Relaxed structures: P63/mmc BaAgP(10-10) on Pnma SrCaSi(101)

3 cells of BaAgP(10-10) on 2 of SrCaSi(101), with [1-213] along [010]; the film is strained by +4.9% and −4.5% in the plane and +0.2% along its normal. The learned potential PET-MAD placed the film on the substrate, for up to three pairs of terminations. DFT then relaxed up to 6 Å on each side of the interface, with the rest of the substrate held and the rest of the film rigid, and the same atoms of each slab alone.

The interface (36 Ag, 36 Ba, 32 Ca, 36 P, 32 Si and 32 Sr atoms), relaxed in r2SCAN+rVV10:
204
Lattice="-9.8219 0 0 -4.911 -12.1643 0 0 0 60.48" pbc="T T F"
Sr -6.129 -1.316 6.576
Sr -1.218 -1.316 6.576
Si -13.505 -11.239 7.025
Si -8.594 -11.239 7.025
Sr -8.598 -8.167 7.083
Sr -3.687 -8.167 7.083
Ca -11.055 -5.089 7.41
Ca -6.144 -5.089 7.41
Si -8.6 -3.589 7.967
Si -3.689 -3.589 7.967
Ca -11.047 -10.482 8.39
Ca -6.136 -10.482 8.39
Ca -8.59 -0.87 9.301
Ca -3.679 -0.87 9.301
Si -11.052 -7.529 9.363
Si -6.141 -7.529 9.363
Ca -8.595 -5.863 10.012
Ca -3.684 -5.863 10.012
Sr -11.048 -3.292 10.589
Sr -6.137 -3.292 10.589
Sr -13.503 -9.679 10.816
Sr -8.592 -9.679 10.816
Si -6.137 -0.074 10.911
Si -1.226 -0.074 10.911
Sr -11.05 -6.945 12.723
Sr -6.139 -6.945 12.723
Si -8.594 -4.351 12.74
Si -3.683 -4.351 12.74
Sr -8.594 -1.093 12.982
Sr -3.683 -1.093 12.982
Ca -11.05 -10.671 13.449
Ca -6.139 -10.671 13.449
Si -8.594 -8.987 14.021
Si -3.683 -8.987 14.021
Ca -11.05 -3.579 14.343
Ca -6.139 -3.579 14.343
Ca -8.594 -6.17 15.233
Ca -3.683 -6.17 15.233
Si -6.139 -0.762 15.555
Si -1.228 -0.762 15.555
Ca -13.505 -11.243 16.128
Ca -8.594 -11.243 16.128
Sr -11.05 -8.657 16.595
Sr -6.139 -8.657 16.595
Si -11.05 -5.399 16.836
Si -6.139 -5.399 16.836
Sr -8.594 -2.804 16.854
Sr -3.683 -2.804 16.854
Si -13.505 -9.7 18.778
Si -8.594 -9.7 18.778
Sr -6.139 -0.13 18.761
Sr -1.228 -0.13 18.761
Sr -8.594 -6.441 19.019
Sr -3.683 -6.441 19.019
Ca -11.05 -3.856 19.487
Ca -6.139 -3.856 19.487
Si -8.594 -2.171 20.059
Si -3.683 -2.171 20.059
Ca -11.05 -8.928 20.381
Ca -6.139 -8.928 20.381
Ca -13.505 -11.519 21.271
Ca -8.594 -11.519 21.271
Si -11.05 -6.111 21.593
Si -6.139 -6.111 21.593
Ca -8.594 -4.427 22.165
Ca -3.683 -4.427 22.165
Sr -6.139 -1.841 22.632
Sr -1.228 -1.841 22.632
Si -11.05 -10.747 22.874
Si -6.139 -10.747 22.874
Sr -8.594 -8.153 22.891
Sr -3.683 -8.153 22.891
Sr -11.222 -5.498 24.732
Sr -5.965 -5.458 24.833
Si -3.715 -2.99 24.784
Si -8.64 -2.821 24.767
Sr -13.534 -11.812 25.019
Sr -8.566 -11.776 25.117
Ca -11.037 -9.255 25.543
Ca -6.12 -9.194 25.543
Si -8.599 -7.612 26.119
Si -3.635 -7.447 26.25
Ca -1.401 -2.15 26.353
Ca -6.063 -2.092 26.394
Ca -8.611 -4.735 26.929
Si -6.012 -11.527 27.34
Si -11.079 -11.468 27.613
Ca -3.757 -4.573 27.761
Ca -13.43 -9.84 28.193
Sr -10.81 -7.195 28.463
Ca -8.495 -10.188 28.577
Sr -6.425 -7.136 28.62
Sr -8.709 -1.532 28.694
Si -6.456 -3.948 28.766
Ag -2.028 -1.138 29.134
Si -11.232 -3.719 29.298
Ag -5.804 -10.629 29.841
Ag -8.734 -4.984 29.799
Sr -5.205 -1.169 29.914
P -8.738 -7.404 30.761
P -7.766 -11.75 31.034
P -9.902 -3.027 31.079
Ba -11.418 -5.998 32.12
Ba -10.044 -10.076 32.233
Ba -5.647 -8.319 32.336
Ba -7.052 -4.214 32.264
Ba -3.082 -2.419 32.314
Ba -9.095 -0.068 32.36
Ag -8.598 -7.265 33.415
P -6.161 -1.239 33.359
Ag -7.173 -11.411 33.5
P -12.782 -9.361 33.628
P -4.401 -5.281 33.586
Ag -10.095 -3.239 33.641
Ag -11.822 -11.41 34.833
P -7.778 -9.318 34.773
P -9.359 -5.301 34.805
Ag -5.268 -3.192 34.85
P -1.186 -1.187 34.83
Ag -3.62 -7.283 34.866
Ba -4.88 -10.343 36.131
Ba -10.61 -8.319 36.13
Ba -6.517 -6.288 36.131
Ba -2.425 -4.264 36.13
Ba -8.154 -2.234 36.131
Ba -4.062 -0.209 36.13
P -11.838 -11.361 37.429
Ag -7.746 -9.331 37.426
P -3.653 -7.306 37.429
Ag -9.383 -5.276 37.426
P -5.29 -3.251 37.429
Ag -1.198 -1.221 37.426
P -6.929 -11.361 38.722
Ag -12.658 -9.33 38.726
P -8.566 -7.306 38.722
Ag -4.473 -5.275 38.726
P -10.203 -3.251 38.722
Ag -6.109 -1.22 38.726
Ba -9.791 -10.346 40.021
Ba -5.698 -8.316 40.022
Ba -11.428 -6.291 40.021
Ba -7.335 -4.261 40.022
Ba -3.244 -2.236 40.021
Ba -8.972 -0.206 40.022
Ag -6.927 -11.358 41.317
P -12.656 -9.333 41.319
Ag -8.564 -7.303 41.317
P -4.471 -5.279 41.319
Ag -10.201 -3.249 41.317
P -6.108 -1.224 41.319
Ag -11.839 -11.357 42.617
P -7.747 -9.333 42.613
Ag -3.654 -7.302 42.617
P -9.384 -5.279 42.613
Ag -5.291 -3.248 42.617
P -1.199 -1.224 42.613
Ba -4.88 -10.343 43.912
Ba -10.61 -8.319 43.911
Ba -6.517 -6.288 43.912
Ba -2.425 -4.264 43.911
Ba -8.154 -2.234 43.912
Ba -4.062 -0.209 43.911
P -11.838 -11.361 45.21
Ag -7.746 -9.331 45.207
P -3.653 -7.306 45.21
Ag -9.383 -5.276 45.207
P -5.29 -3.251 45.21
Ag -1.198 -1.221 45.207
P -6.929 -11.361 46.504
Ag -12.658 -9.33 46.508
P -8.566 -7.306 46.504
Ag -4.473 -5.275 46.508
P -10.203 -3.251 46.504
Ag -6.109 -1.22 46.508
Ba -9.791 -10.346 47.802
Ba -5.698 -8.316 47.803
Ba -11.428 -6.291 47.802
Ba -7.335 -4.261 47.803
Ba -3.244 -2.236 47.802
Ba -8.972 -0.206 47.803
Ag -6.924 -11.36 49.088
P -12.656 -9.331 49.12
Ag -8.561 -7.306 49.088
P -4.471 -5.276 49.12
Ag -10.198 -3.251 49.088
P -6.108 -1.222 49.12
Ag -11.842 -11.358 50.38
P -7.745 -9.332 50.442
Ag -3.657 -7.303 50.38
P -9.382 -5.277 50.442
Ag -5.294 -3.248 50.38
P -1.197 -1.222 50.442
Ba -4.925 -10.3 51.666
Ba -10.561 -8.362 51.664
Ba -6.562 -6.245 51.666
Ba -2.377 -4.307 51.664
Ba -8.199 -2.191 51.666
Ba -4.014 -0.252 51.664
P -11.834 -11.355 52.941
P -3.649 -7.3 52.941
P -5.286 -3.245 52.941
Ag -12.656 -9.326 53.954
Ag -4.471 -5.271 53.954
Ag -6.108 -1.216 53.954

The strained slab of P63/mmc BaAgP(10-10) alone (36 Ag, 36 Ba and 36 P atoms), relaxed in r2SCAN+rVV10:
108
Lattice="-9.8219 0 0 -4.911 -12.1643 0 0 0 38.4" pbc="T T F"
Ag -7.761 -9.337 7.238
Ag -9.399 -5.283 7.235
Ag -1.212 -1.228 7.237
P -6.936 -11.363 8.223
P -8.568 -7.305 8.223
P -10.209 -3.253 8.223
Ba -9.85 -10.306 9.494
Ba -5.661 -8.377 9.492
Ba -11.487 -6.251 9.495
Ba -7.298 -4.324 9.489
Ba -3.302 -2.197 9.493
Ba -8.934 -0.267 9.49
P -12.666 -9.339 10.744
P -4.481 -5.285 10.744
P -6.118 -1.23 10.744
Ag -6.938 -11.368 10.776
Ag -8.575 -7.313 10.777
Ag -10.211 -3.257 10.777
Ag -11.85 -11.368 12.08
P -7.757 -9.34 12.056
Ag -3.665 -7.313 12.079
P -9.395 -5.285 12.056
Ag -5.302 -3.258 12.079
P -1.208 -1.23 12.056
Ba -4.892 -10.351 13.366
Ba -10.622 -8.326 13.365
Ba -6.529 -6.296 13.366
Ba -2.437 -4.271 13.365
Ba -8.166 -2.241 13.366
Ba -4.074 -0.216 13.365
P -11.85 -11.368 14.664
Ag -7.758 -9.338 14.661
P -3.665 -7.313 14.664
Ag -9.395 -5.284 14.661
P -5.302 -3.259 14.664
Ag -1.21 -1.229 14.661
P -6.941 -11.368 15.957
Ag -12.67 -9.337 15.962
P -8.578 -7.313 15.957
Ag -4.485 -5.282 15.962
P -10.215 -3.259 15.957
Ag -6.122 -1.228 15.962
Ba -9.803 -10.353 17.256
Ba -5.711 -8.323 17.257
Ba -11.441 -6.299 17.256
Ba -7.347 -4.269 17.257
Ba -3.256 -2.244 17.256
Ba -8.984 -0.214 17.257
Ag -6.939 -11.366 18.552
P -12.668 -9.341 18.554
Ag -8.576 -7.311 18.552
P -4.484 -5.286 18.554
Ag -10.213 -3.256 18.552
P -6.121 -1.231 18.554
P -7.759 -9.341 19.848
P -9.396 -5.286 19.848
P -1.211 -1.231 19.848
Ag -11.851 -11.365 19.852
Ag -3.666 -7.31 19.852
Ag -5.303 -3.255 19.852
Ba -4.892 -10.351 21.148
Ba -10.622 -8.326 21.147
Ba -6.529 -6.296 21.148
Ba -2.437 -4.271 21.147
Ba -8.166 -2.241 21.148
Ba -4.074 -0.216 21.147
P -11.85 -11.368 22.445
Ag -7.758 -9.338 22.442
P -3.665 -7.313 22.445
Ag -9.395 -5.284 22.442
P -5.302 -3.259 22.445
Ag -1.21 -1.229 22.442
P -6.941 -11.368 23.739
Ag -12.67 -9.337 23.743
P -8.578 -7.313 23.739
Ag -4.485 -5.282 23.743
P -10.215 -3.259 23.739
Ag -6.122 -1.228 23.743
Ba -9.803 -10.353 25.037
Ba -5.711 -8.323 25.038
Ba -11.441 -6.299 25.037
Ba -7.347 -4.269 25.038
Ba -3.256 -2.244 25.037
Ba -8.984 -0.214 25.038
Ag -6.937 -11.368 26.323
Ag -8.574 -7.313 26.323
Ag -10.211 -3.258 26.323
P -12.668 -9.338 26.355
P -4.483 -5.284 26.355
P -6.12 -1.229 26.355
Ag -11.854 -11.365 27.616
Ag -3.669 -7.311 27.616
Ag -5.306 -3.256 27.616
P -7.757 -9.339 27.677
P -9.394 -5.284 27.677
P -1.209 -1.23 27.677
Ba -4.937 -10.307 28.901
Ba -10.574 -8.369 28.899
Ba -6.574 -6.253 28.901
Ba -2.389 -4.315 28.899
Ba -8.211 -2.198 28.901
Ba -4.026 -0.26 28.899
P -11.846 -11.362 30.176
P -3.662 -7.308 30.176
P -5.298 -3.253 30.176
Ag -12.668 -9.333 31.189
Ag -4.483 -5.279 31.189
Ag -6.12 -1.224 31.189
